Relaxed surfaces of Sc3GeTe2 (Fddd)

Miller indices refer to the conventional cell with roughly a = 8.2 Å, b = 11.6 Å, c = 24.4 Å. A slab's termination, or an adsorbate's site, needn't be the most stable one. Unless it was free, the lattice is the bulk crystal's, which may come from another functional.

A (103) slab (16 Ge, 48 Sc and 32 Te atoms), relaxed in r2SCAN+rVV10:
96
Lattice="11.5108 0 0 0 17.2464 0 0 0 23.8769" pbc="T T F"
Te 10.068 4.186 7.352
Te 1.453 7.055 7.377
Te 7.198 12.81 7.352
Te 4.303 15.678 7.377
Te 7.153 1.392 7.478
Te 4.319 4.249 7.457
Te 10.113 10.015 7.478
Te 1.436 12.872 7.457
Ge 1.398 1.336 7.573
Ge 7.198 7.115 7.58
Ge 4.357 9.959 7.573
Ge 10.068 15.738 7.58
Sc 10.191 1.181 7.779
Sc 4.055 1.323 7.774
Sc 7.205 4.457 7.799
Sc 4.492 7.271 7.783
Sc 7.075 9.804 7.779
Sc 1.7 9.947 7.774
Sc 10.061 13.08 7.799
Sc 1.264 15.894 7.783
Sc 1.433 4.045 7.939
Sc 9.913 7.118 7.926
Sc 4.323 12.668 7.939
Sc 7.353 15.742 7.926
Sc 1.421 1.513 10.325
Sc 7.377 7.079 10.323
Sc 4.334 10.136 10.325
Sc 9.89 15.703 10.323
Sc 10.227 4.378 10.387
Sc 1.289 6.895 10.377
Sc 7.039 13.001 10.387
Sc 4.467 15.518 10.377
Sc 7.189 1.14 10.575
Te 4.307 1.261 10.57
Te 10.055 1.396 10.605
Te 7.177 4.138 10.575
Ge 1.433 4.209 10.567
Sc 4.136 4.197 10.58
Te 4.322 7.113 10.592
Ge 10.089 7.073 10.557
Sc 10.078 9.763 10.575
Te 1.449 9.884 10.57
Te 7.211 10.02 10.605
Sc 1.619 12.82 10.58
Ge 4.323 12.832 10.567
Te 10.089 12.761 10.575
Te 1.433 15.736 10.592
Ge 7.177 15.696 10.557
Te 1.433 1.261 13.285
Ge 7.177 1.301 13.32
Sc 1.619 4.177 13.297
Ge 4.323 4.165 13.31
Te 10.089 4.236 13.302
Te 7.211 6.978 13.272
Te 1.449 7.113 13.307
Sc 10.078 7.235 13.302
Te 4.322 9.885 13.285
Ge 10.089 9.924 13.32
Ge 1.433 12.788 13.31
Sc 4.136 12.8 13.297
Te 7.177 12.859 13.302
Te 10.055 15.601 13.272
Te 4.307 15.736 13.307
Sc 7.189 15.858 13.302
Sc 4.467 1.479 13.5
Sc 7.039 3.996 13.49
Sc 1.289 10.102 13.5
Sc 10.227 12.619 13.49
Sc 9.89 1.295 13.554
Sc 4.334 6.862 13.551
Sc 7.377 9.918 13.554
Sc 1.421 15.485 13.551
Sc 4.323 4.33 15.938
Sc 1.433 12.953 15.938
Sc 7.353 1.256 15.951
Sc 9.913 9.879 15.951
Sc 1.264 1.103 16.094
Sc 10.061 3.917 16.078
Sc 1.7 7.051 16.103
Sc 7.075 7.193 16.098
Sc 4.492 9.726 16.094
Sc 7.205 12.54 16.078
Sc 4.055 15.674 16.103
Sc 10.191 15.816 16.098
Ge 10.068 1.26 16.297
Ge 4.357 7.038 16.304
Ge 7.198 9.883 16.297
Ge 1.398 15.661 16.304
Te 1.436 4.125 16.42
Te 10.113 6.982 16.399
Te 4.319 12.749 16.42
Te 7.153 15.605 16.399
Te 4.303 1.32 16.5
Te 7.198 4.188 16.525
Te 1.453 9.943 16.5
Te 10.068 12.811 16.525

A (010) slab (8 Ge, 24 Sc and 16 Te atoms), relaxed in r2SCAN+rVV10:
48
Lattice="8.169 0 0 -4.0845 12.1362 0 0 0 23.8578" pbc="T T F"
Te 1.008 2.971 7.348
Te 5.119 3.097 7.348
Te 5.113 7.121 7.463
Te -3.071 11.083 7.463
Ge 1.037 7.102 7.566
Ge 1.006 11.103 7.566
Sc 6.958 0.838 7.773
Sc -0.832 5.231 7.773
Sc -0.796 9.092 7.777
Sc 2.838 9.112 7.777
Sc 3.187 0.89 7.914
Sc 2.94 5.178 7.914
Sc 1.163 6.955 10.321
Sc 0.88 11.249 10.321
Sc 1.269 3.037 10.361
Sc 4.858 3.031 10.361
Ge 3.055 1.013 10.544
Ge 3.072 5.055 10.544
Te 7.153 1.082 10.571
Te -1.026 4.986 10.571
Sc 4.97 6.961 10.579
Te -1.033 9.011 10.581
Te 3.075 9.193 10.581
Sc -2.928 11.244 10.579
Sc 2.928 0.893 13.279
Te 5.094 2.943 13.277
Te 1.033 3.125 13.277
Sc 3.199 5.175 13.279
Ge 5.097 7.081 13.314
Te 1.026 7.15 13.287
Ge -3.055 11.123 13.314
Te 1.016 11.054 13.287
Sc 7.289 0.887 13.537
Sc -1.163 5.181 13.537
Sc -1.269 9.099 13.497
Sc 3.311 9.105 13.497
Sc 5.229 6.958 15.944
Sc -3.187 11.246 15.944
Sc 0.796 3.044 16.081
Sc 5.331 3.024 16.081
Sc 0.832 6.906 16.085
Sc 1.211 11.299 16.085
Ge 7.163 1.034 16.292
Ge -1.037 5.035 16.292
Te 3.071 1.053 16.395
Te 3.056 5.015 16.395
Te 3.05 9.039 16.51
Te -1.008 9.166 16.51

A (102) slab (16 Ge, 48 Sc and 32 Te atoms), relaxed in r2SCAN+rVV10:
96
Lattice="11.5108 0 0 5.7554 14.6294 0 0 0 27.961" pbc="T T F"
Te 13.01 13.041 7.23
Ge 7.233 13.045 7.387
Sc 16.1 12.886 7.643
Sc 9.964 12.927 7.74
Te 10.093 10.123 7.789
Te 4.329 10.145 7.868
Sc 7.237 10.496 8.144
Sc 12.953 10.261 8.341
Te 7.162 7.527 8.513
Ge 12.903 7.527 8.626
Sc 4.031 7.453 8.775
Sc 10.192 7.402 8.851
Te 4.306 4.629 9.018
Ge 10.07 4.785 9.228
Sc 12.774 4.958 9.369
Te 7.209 1.905 9.492
Sc 7.361 4.832 9.514
Te 1.422 2.016 9.616
Sc 10.066 2.262 9.893
Sc 7.386 13.723 10.005
Sc 4.319 1.877 10.064
Sc 12.803 13.567 10.142
Ge 10.092 13.775 10.222
Te 15.846 13.84 10.268
Sc 10.248 11.095 10.764
Te 7.193 10.872 10.902
Ge 12.959 10.951 10.87
Sc 15.661 10.952 10.96
Sc 12.936 8.278 11.292
Te 4.313 8.045 11.49
Te 10.06 8.213 11.562
Sc 7.197 7.968 11.655
Sc 9.893 5.291 11.942
Sc 4.466 5.109 12.033
Ge 7.178 5.311 12.089
Te 12.947 5.378 12.152
Sc 7.035 2.625 12.426
Ge 4.315 2.492 12.621
Sc 1.606 2.509 12.667
Te 10.085 2.453 12.673
Sc 10.086 14.411 12.859
Te 7.202 14.23 13.027
Te 12.967 14.348 13.056
Sc 15.842 14.132 13.259
Sc 13.118 11.442 13.491
Sc 7.037 11.297 13.72
Te 10.08 11.521 13.681
Ge 15.832 11.471 13.657
Sc 4.474 8.838 14.241
Te 12.941 8.614 14.28
Ge 7.189 8.665 14.304
Sc 9.904 8.694 14.47
Sc 7.179 6.004 14.702
Te 10.054 5.788 14.905
Te 4.308 5.906 14.934
Sc 12.936 5.725 15.102
Ge 1.44 3.014 15.34
Sc 4.149 2.997 15.294
Te 7.181 3.054 15.288
Sc 10.231 2.882 15.535
Te 4.319 0.129 15.809
Ge 10.088 0.196 15.872
Sc 1.29 0.398 15.928
Sc 7.373 0.215 16.019
Sc 15.824 12.168 16.306
Te 12.961 11.923 16.399
Te 7.198 12.091 16.471
Sc 10.086 11.857 16.669
Sc 7.36 9.184 17.001
Ge 10.063 9.185 17.091
Te 4.317 9.263 17.059
Sc 12.773 9.041 17.197
Te 7.176 6.296 17.693
Ge 12.93 6.361 17.739
Sc 10.219 6.569 17.819
Sc 1.437 3.63 17.897
Sc 4.125 6.412 17.956
Sc 7.2 3.244 18.068
Te 4.333 3.49 18.345
Sc 9.905 0.674 18.447
Te 10.057 3.602 18.469
Sc 4.492 0.549 18.592
Ge 7.197 0.721 18.733
Te 1.45 0.877 18.943
Sc 12.829 12.734 19.11
Sc 7.48 12.682 19.186
Ge 10.119 12.609 19.335
Te 15.86 12.608 19.448
Sc 10.069 9.874 19.62
Sc 4.274 9.639 19.817
Te 7.182 9.99 20.093
Sc 13.058 7.209 20.221
Te 12.929 10.012 20.172
Sc 6.922 7.25 20.318
Ge 4.278 7.09 20.574
Te 10.011 7.095 20.731

A (011) slab (8 Ge, 24 Sc and 16 Te atoms), relaxed in r2SCAN+rVV10:
48
Lattice="8.169 0 0 0 13.4318 0 0 0 25.3703" pbc="T T F"
Te 7.113 5.407 7.259
Te 5.14 12.123 7.259
Sc 3.426 0.46 8.62
Sc 0.659 7.176 8.62
Sc 6.897 0.364 8.745
Sc 5.356 7.08 8.745
Te 1.071 2.091 9.005
Te 3.014 8.807 9.005
Ge 5.13 2.231 9.257
Ge 7.124 8.946 9.257
Sc 6.97 4.031 9.875
Sc 5.284 10.747 9.875
Sc 3.26 3.799 10.271
Sc 0.825 10.515 10.271
Te 1.047 5.645 10.964
Ge 5.087 5.684 10.982
Te 3.038 12.361 10.964
Ge 7.166 12.4 10.982
Sc 5.267 0.798 11.67
Sc 6.986 7.514 11.67
Sc 0.88 0.685 11.826
Sc 3.204 7.401 11.826
Te 7.167 2.822 12.592
Te 5.087 9.538 12.592
Te 3.082 2.528 12.778
Te 1.002 9.244 12.778
Sc 4.965 4.665 13.544
Sc 7.289 11.381 13.544
Sc 1.183 4.553 13.701
Sc 2.902 11.269 13.701
Ge 3.082 6.383 14.389
Te 7.123 6.422 14.406
Ge 1.003 13.099 14.389
Te 5.131 13.137 14.406
Sc 7.344 1.552 15.099
Sc 4.909 8.267 15.099
Sc 2.885 1.32 15.495
Sc 1.199 8.036 15.495
Ge 1.045 3.12 16.113
Ge 3.039 9.836 16.113
Te 5.155 3.259 16.365
Te 7.098 9.975 16.365
Sc 2.813 4.987 16.625
Sc 1.272 11.703 16.625
Sc 7.51 4.891 16.75
Sc 4.743 11.607 16.75
Te 1.056 6.659 18.111
Te 3.029 13.375 18.111

A (115) slab (12 Ge, 36 Sc and 24 Te atoms), relaxed in r2SCAN+rVV10:
72
Lattice="7.0575 0 0 2.2954 20.6075 0 0 0 27.7824" pbc="T T F"
Te 4.983 12.69 7.282
Te 2.629 4.649 8.011
Sc 3.803 14.976 8.554
Sc 2.764 11.673 8.658
Te 2.769 17.672 8.673
Sc 1.431 6.961 9.097
Te 7.664 9.772 9.187
Ge 1.552 13.839 9.208
Sc 7.444 3.603 9.452
Sc 8.641 20.129 9.759
Ge 6.331 5.913 9.922
Sc 6.363 12.592 9.919
Ge 5.361 1.969 10.014
Sc 7.61 16.16 9.983
Te 6.297 18.778 10.231
Sc 4.198 4.383 10.535
Sc 5.605 8.346 10.75
Ge 5.273 14.929 10.744
Te 4.115 10.923 11.022
Sc 3.315 0.749 11.371
Te 3.055 7.072 11.39
Sc 4.166 17.282 11.435
Sc 2.993 13.664 11.617
Te 1.806 3.211 11.872
Te 3.018 19.939 12.129
Sc 1.663 9.561 12.194
Sc 7.593 5.951 12.447
Sc 6.282 1.803 12.646
Te 8.805 16.148 12.552
Te 7.6 12.233 12.684
Sc 7.408 18.718 13.07
Ge 6.532 8.316 13.196
Sc 6.281 14.896 13.248
Te 5.316 4.482 13.426
Sc 5.251 10.636 13.705
Ge 4.208 0.533 13.841
Ge 5.248 17.288 13.941
Sc 4.205 7.185 14.078
Te 4.14 13.339 14.357
Sc 3.175 2.925 14.535
Ge 2.924 9.505 14.586
Sc 4.343 19.711 14.712
Te 1.856 5.588 15.098
Sc 3.174 16.018 15.136
Te 0.651 1.673 15.231
Sc 1.862 11.87 15.336
Sc 7.792 8.26 15.588
Te 8.733 18.49 15.654
Te 7.649 14.61 15.91
Sc 6.463 4.157 16.166
Sc 5.29 0.539 16.347
Te 6.4 10.749 16.392
Sc 6.141 17.072 16.412
Te 5.341 6.898 16.761
Ge 4.183 2.892 17.038
Sc 3.851 9.475 17.032
Sc 5.257 13.438 17.247
Te 5.454 19.65 17.551
Sc 1.845 1.661 17.799
Ge 4.095 15.852 17.769
Sc 3.093 5.229 17.863
Ge 3.124 11.908 17.861
Sc 3.11 18.3 18.023
Sc 2.012 14.218 18.331
Ge 0.846 3.982 18.574
Te 1.792 8.049 18.596
Sc 8.025 10.86 18.685
Te 6.686 0.149 19.109
Sc 6.692 6.148 19.125
Sc 5.653 2.845 19.229
Te 6.826 13.172 19.772
Te 4.472 5.131 20.501

A (113) slab (8 Ge, 24 Sc and 16 Te atoms), relaxed in r2SCAN+rVV10:
48
Lattice="7.0575 0 0 -0.0343 15.7208 0 0 0 24.0717" pbc="T T F"
Te 2.904 2.797 7.345
Te 5.141 13.185 7.315
Ge 0.534 7.978 7.485
Sc 3.813 0.025 7.816
Sc 1.517 5.534 7.799
Sc 6.532 10.472 7.888
Te 6.33 4.224 8.705
Te 4.056 9.599 8.733
Ge 1.675 14.784 8.83
Sc 5.559 7.092 8.911
Sc 2.862 12.353 9.034
Sc 0.902 1.678 9.102
Sc 1.611 8.65 9.891
Sc 6.571 13.623 9.895
Te 5.408 0.634 10.056
Te 3.009 5.972 10.125
Ge 0.644 11.182 10.127
Sc 3.995 3.213 10.243
Sc 2.841 15.488 11.266
Sc 0.554 4.629 11.401
Sc 5.505 10.185 11.397
Ge 1.823 2.252 11.506
Te 6.565 7.432 11.51
Te 4.128 12.766 11.526
Te 2.964 8.989 12.546
Ge 5.303 3.783 12.566
Te 0.527 14.322 12.561
Sc 6.572 1.405 12.671
Sc 1.587 11.57 12.675
Sc 4.25 6.267 12.806
Sc 3.131 2.821 13.829
Te 4.117 0.062 13.946
Ge 6.448 10.573 13.945
Te 1.718 5.4 14.016
Sc 0.521 8.132 14.177
Sc 5.481 13.105 14.181
Sc 6.224 4.356 14.969
Sc 4.23 9.402 15.038
Ge 5.417 6.971 15.241
Sc 1.533 14.663 15.16
Te 3.036 12.156 15.339
Te 0.796 1.81 15.367
Sc 0.56 11.282 16.184
Sc 5.609 0.5 16.273
Sc 3.313 6.009 16.256
Ge 6.557 13.777 16.587
Te 4.222 3.237 16.727
Te 1.95 8.57 16.756
